Relaxed point defects in Ba3Pd2As3 (Cmcm)

Each is one defect in a periodic cell, named by the atoms that it adds and removes. Nearby atoms may have rearranged, and its site needn't be the most stable one. Unless it was free, the lattice is the bulk crystal's, which may come from another functional.

One Ba vacancy (As30Ba29Pd20), relaxed in r2SCAN+rVV10:
79
Lattice="0 0 16.6063 0 11.7972 -16.6063 -11.0465 17.6958 -16.6063" pbc="T T T"
As -8.836 24.511 -25.792
As -8.834 22.718 -24.031
Pd -6.622 21.981 -22.897
As -6.623 20.512 -20.758
Ba -8.84 22.976 -20.758
Pd -4.428 16.082 -18.619
Pd -6.622 21.981 -18.619
Ba -8.835 19.479 -18.153
As -6.653 16.791 -17.456
As -8.834 22.718 -17.484
As -6.663 18.61 -15.733
As -8.836 24.511 -15.724
Ba -4.426 15.926 -15.074
Ba -6.624 21.825 -15.074
Ba -8.894 15.97 -14.923
Pd -2.159 13.401 -14.548
Pd -8.89 19.3 -14.548
Ba -4.38 12.429 -12.455
As -2.08 14.777 -12.455
As -6.606 14.887 -12.455
Ba -6.67 18.328 -12.455
As -8.97 20.676 -12.455
Ba -8.766 24.15 -12.455
Pd -2.159 13.401 -10.361
Pd -8.89 19.3 -10.361
Pd -0.002 7.457 -10.326
Pd -6.615 13.418 -10.31
Ba -2.156 10.072 -9.987
Ba -8.894 15.97 -9.987
Ba -4.426 15.926 -9.835
Ba -6.624 21.825 -9.835
As -4.387 12.711 -9.177
As -6.663 18.61 -9.177
As -4.397 10.893 -7.453
As -0.002 10.915 -7.483
As -6.653 16.791 -7.453
Ba -4.416 7.673 -6.763
Ba -0.002 7.684 -6.765
Ba -6.633 13.571 -6.763
Ba -2.215 13.58 -6.756
Ba -8.835 19.479 -6.756
Pd -2.195 10.191 -6.312
Pd -8.855 16.09 -6.312
Pd -4.428 16.082 -6.29
Ba -2.21 5.28 -4.151
As -2.198 8.737 -4.151
Ba -4.416 11.171 -4.151
Ba -0.002 11.181 -4.151
As -8.851 14.636 -4.151
As -4.426 14.613 -4.151
Ba -6.634 17.07 -4.151
Pd -0.002 4.287 -2.008
Pd -2.195 10.191 -1.99
Pd -8.855 16.09 -1.99
Ba -4.416 7.673 -1.54
Ba -0.002 7.684 -1.538
Ba -6.633 13.571 -1.54
Ba -2.215 13.58 -1.546
As -2.216 5.023 -0.878
As -4.397 10.893 -0.85
As -0.002 10.915 -0.82
As -0.002 0.925 0.922
As -2.214 6.815 0.882
As -4.387 12.711 0.874
Ba -0.002 4.113 1.576
Ba -2.156 10.072 1.684
Pd -4.435 7.519 2.007
Pd -0.002 7.457 2.023
Pd -6.615 13.418 2.007
Ba -2.284 6.454 4.152
As -0.002 8.82 4.152
As -4.444 8.988 4.152
Pd -4.435 7.519 6.296
Ba -0.002 4.113 6.728
As -0.002 0.925 7.381
As -2.214 6.815 7.421
As -2.216 5.023 9.181
Pd -0.002 4.287 10.312
As -0.002 2.818 12.455

One interstitial H atom (As18Ba18HPd12), relaxed in r2SCAN+rVV10 with the lattice free:
49
Lattice="6.6202 -5.8987 0 13.2467 0.0072 0 26.4933 0.0143 16.6518" pbc="T T T"
As 11.058 -5.052 0.905
As 15.467 -5.049 0.901
As 19.876 -5.04 0.9
Ba 6.636 -1.803 1.572
Ba 11.054 -1.803 1.57
Ba 15.472 -1.8 1.569
Pd 8.839 -4.309 2.035
Pd 13.265 -4.299 2.034
Pd 17.674 -4.3 2.034
Ba 15.466 -5.295 4.172
Ba 19.883 -5.292 4.172
Ba 24.301 -5.289 4.172
As 13.257 -2.828 4.172
As 17.672 -2.829 4.172
As 22.096 -2.827 4.172
Pd 17.674 -4.3 6.309
Pd 22.086 -4.302 6.308
Pd 26.512 -4.292 6.309
Ba 15.472 -1.8 6.774
Ba 19.882 -1.796 6.772
Ba 24.3 -1.795 6.773
As 19.876 -5.04 7.443
As 24.305 -5.045 7.438
As 28.714 -5.042 7.442
As 17.684 -0.906 9.236
As 22.085 -0.917 9.223
As 26.517 -0.922 9.211
Ba 22.077 -4.167 9.815
Ba 26.518 -4.161 9.853
Ba 30.915 -4.151 9.866
Pd 24.311 -1.635 10.335
Pd 19.898 -1.67 10.364
Pd 28.705 -1.643 10.352
H 36.03 -3.52 12.497
As 24.319 -3.125 12.497
As 28.686 -3.137 12.497
As 33.159 -3.134 12.497
Ba 30.917 -0.715 12.497
Ba 22.105 -0.638 12.497
Ba 26.5 -0.632 12.497
Pd 33.144 -1.663 14.631
Pd 28.705 -1.643 14.643
Pd 37.558 -1.628 14.66
Ba 30.915 -4.151 15.129
Ba 39.765 -4.154 15.141
Ba 35.324 -4.16 15.18
As 26.517 -0.922 15.784
As 30.93 -0.899 15.759
As 35.331 -0.91 15.771

One Pd vacancy (As30Ba30Pd19), relaxed in r2SCAN+rVV10:
79
Lattice="0 0 16.6063 0 11.7972 -16.6063 -11.0465 17.6958 -16.6063" pbc="T T T"
As -8.799 24.505 -25.823
As -8.768 22.779 -24.051
Pd -6.616 21.987 -22.893
As -6.606 20.537 -20.767
Ba -8.961 22.847 -20.814
Pd -4.404 16.079 -18.65
Pd -6.643 21.978 -18.65
Ba -8.83 19.428 -18.15
As -6.611 16.787 -17.486
As -8.827 22.707 -17.511
As -6.619 18.579 -15.728
As -8.831 24.483 -15.739
Ba -4.413 15.924 -15.059
Ba -6.633 21.823 -15.059
Ba -8.829 15.925 -15.049
Pd -2.207 13.422 -14.589
Pd -8.84 19.321 -14.589
As 0 9.002 -12.458
Ba -4.414 12.446 -12.457
As -6.625 14.91 -12.477
As -2.202 14.903 -12.456
Ba -6.632 18.345 -12.457
As -8.845 20.802 -12.456
Ba -8.837 24.237 -12.47
Pd 0 7.543 -10.315
Pd -6.605 13.466 -10.343
Pd -2.201 13.451 -10.308
Pd -8.846 19.35 -10.308
Ba -2.212 10.05 -9.858
Ba -8.834 15.948 -9.858
Ba -4.434 15.954 -9.858
Ba -6.612 21.853 -9.858
As -4.408 12.713 -9.178
As -6.638 18.612 -9.178
As -4.394 10.943 -7.408
As 0 10.906 -7.426
As -6.653 16.842 -7.408
Ba 0 7.651 -6.788
Ba -4.421 7.682 -6.742
Ba -6.626 13.581 -6.742
Ba -2.187 13.611 -6.731
Ba -8.859 19.51 -6.731
Pd -2.194 10.167 -6.289
Pd -8.853 16.066 -6.289
Pd -4.43 16.088 -6.287
Ba -2.085 5.152 -4.208
As -2.235 8.658 -4.163
As -8.812 14.556 -4.163
As -4.44 14.638 -4.161
Ba 0 11.103 -4.127
Ba -4.391 11.183 -4.147
Ba -6.655 17.082 -4.147
Pd -2.21 10.142 -2.006
Pd -8.837 16.041 -2.006
Pd 0 4.247 -1.94
Ba -4.409 7.656 -1.581
Ba 0 7.652 -1.562
Ba -6.637 13.555 -1.581
Ba -2.217 13.529 -1.543
As -2.219 5.011 -0.904
As -4.435 10.888 -0.88
As 0 10.85 -0.836
As 0 0.887 0.877
As -2.215 6.787 0.867
As -4.427 12.68 0.878
Ba 0 4.13 1.544
Ba -2.217 10.026 1.558
Pd -4.419 7.528 2.003
Pd 0 7.526 2.004
Pd -6.627 13.426 2.003
Ba -2.21 6.541 4.136
As -4.422 9.011 4.129
Ba 0 0.645 4.164
Pd -4.442 7.567 6.263
Ba 0 4.169 6.784
As -2.247 6.809 7.389
As 0 0.944 7.46
As -2.278 5.083 9.162
As 0 2.608 12.645
